Relaxed point defects in SiBe2O4 (R-3)

Each is one defect in a periodic cell, named by the atoms that it adds and removes. Nearby atoms may have rearranged, and its site needn't be the most stable one. Unless it was free, the lattice is the bulk crystal's, which may come from another functional.

One Si vacancy (Be24O48Si11), relaxed in r2SCAN:
83
Lattice="6.233 3.5986 -5.4943 -6.233 3.5986 -5.4943 0 7.1973 5.4943" pbc="T T T"
O -0.166 9.427 -8.983
O -1.929 6.035 -8.913
O 2.101 6.243 -8.915
Be -1.43 5.225 -7.599
Be 2.536 7.087 -7.567
Be -1.078 9.452 -7.569
O 0.237 4.997 -7.54
O -1.921 8.1 -7.489
O 1.931 6.438 -6.214
Be -2.445 7.375 -6.157
Be 1.394 9.309 -6.243
O -0.207 9.536 -6.187
Be 1.093 4.96 -6.097
O -1.838 5.879 -6.129
O 2.524 7.235 -5.17
O 1.7 8.411 -4.929
Be -3.664 3.398 -4.79
O -2.046 3.6 -4.774
O 4.144 4.555 -4.828
O -4.35 4.915 -4.822
O 0.226 4.973 -4.75
Si -1.394 5.097 -4.778
Be 5.39 5.417 -4.828
O -2.019 8.174 -4.796
Si -1.101 9.529 -4.818
O -2.064 10.843 -4.8
O 0.21 12.191 -4.773
Be -1.478 12.409 -4.727
O 1.96 3.422 -3.467
Si -4.758 5.74 -3.475
O -4.135 7.235 -3.466
O -0.195 9.484 -3.455
O 2.06 10.767 -3.458
Si 3.471 4.049 -3.361
Be 1.137 4.81 -3.391
O -1.861 5.882 -3.414
Be -2.493 7.414 -3.45
Be 1.428 9.199 -3.446
O -4.125 9.855 -3.415
Si 1.12 12.119 -3.414
O 2.44 5.631 -3.149
O 4.225 7.194 -2.161
O -4.339 4.975 -2.114
Be 2.642 6.807 -2.136
O -2.073 8.182 -2.057
O 1.861 8.438 -2.09
Si 4.833 8.689 -2.062
Be -1.083 9.531 -2.061
Si -3.651 10.616 -2.053
O -2.044 10.846 -2.063
Si -1.145 2.264 -2.049
O -2.069 3.603 -1.97
O 0.191 4.916 -2.007
Be -1.414 5.102 -2.019
O 4.112 11.755 -2.046
Be 1.488 2.095 -0.738
O -0.198 2.204 -0.702
O 2.114 3.593 -0.703
Si 1.18 4.923 -0.714
O -1.83 5.949 -0.664
O 2.126 6.234 -0.653
O -4.171 7.207 -0.699
Si -2.566 7.425 -0.703
Be -5.141 8.539 -0.672
Si 1.424 9.264 -0.727
O -0.205 9.445 -0.7
O 4.36 9.482 -0.719
O -4.109 9.832 -0.686
O 2.047 10.788 -0.698
Be 3.656 10.969 -0.686
O 1.801 8.452 0.636
O 0.253 4.979 0.67
Be -1.164 5.579 0.689
Be 2.555 7.029 0.673
O -2.081 8.144 0.677
Be -1.103 9.465 0.68
Be 1.38 9.189 2.041
Be 1.159 4.957 2.083
O -1.811 5.918 2.061
Be -2.573 7.397 2.08
O -0.263 9.382 2.084
O 0.229 4.981 3.434
O 1.834 8.458 3.437
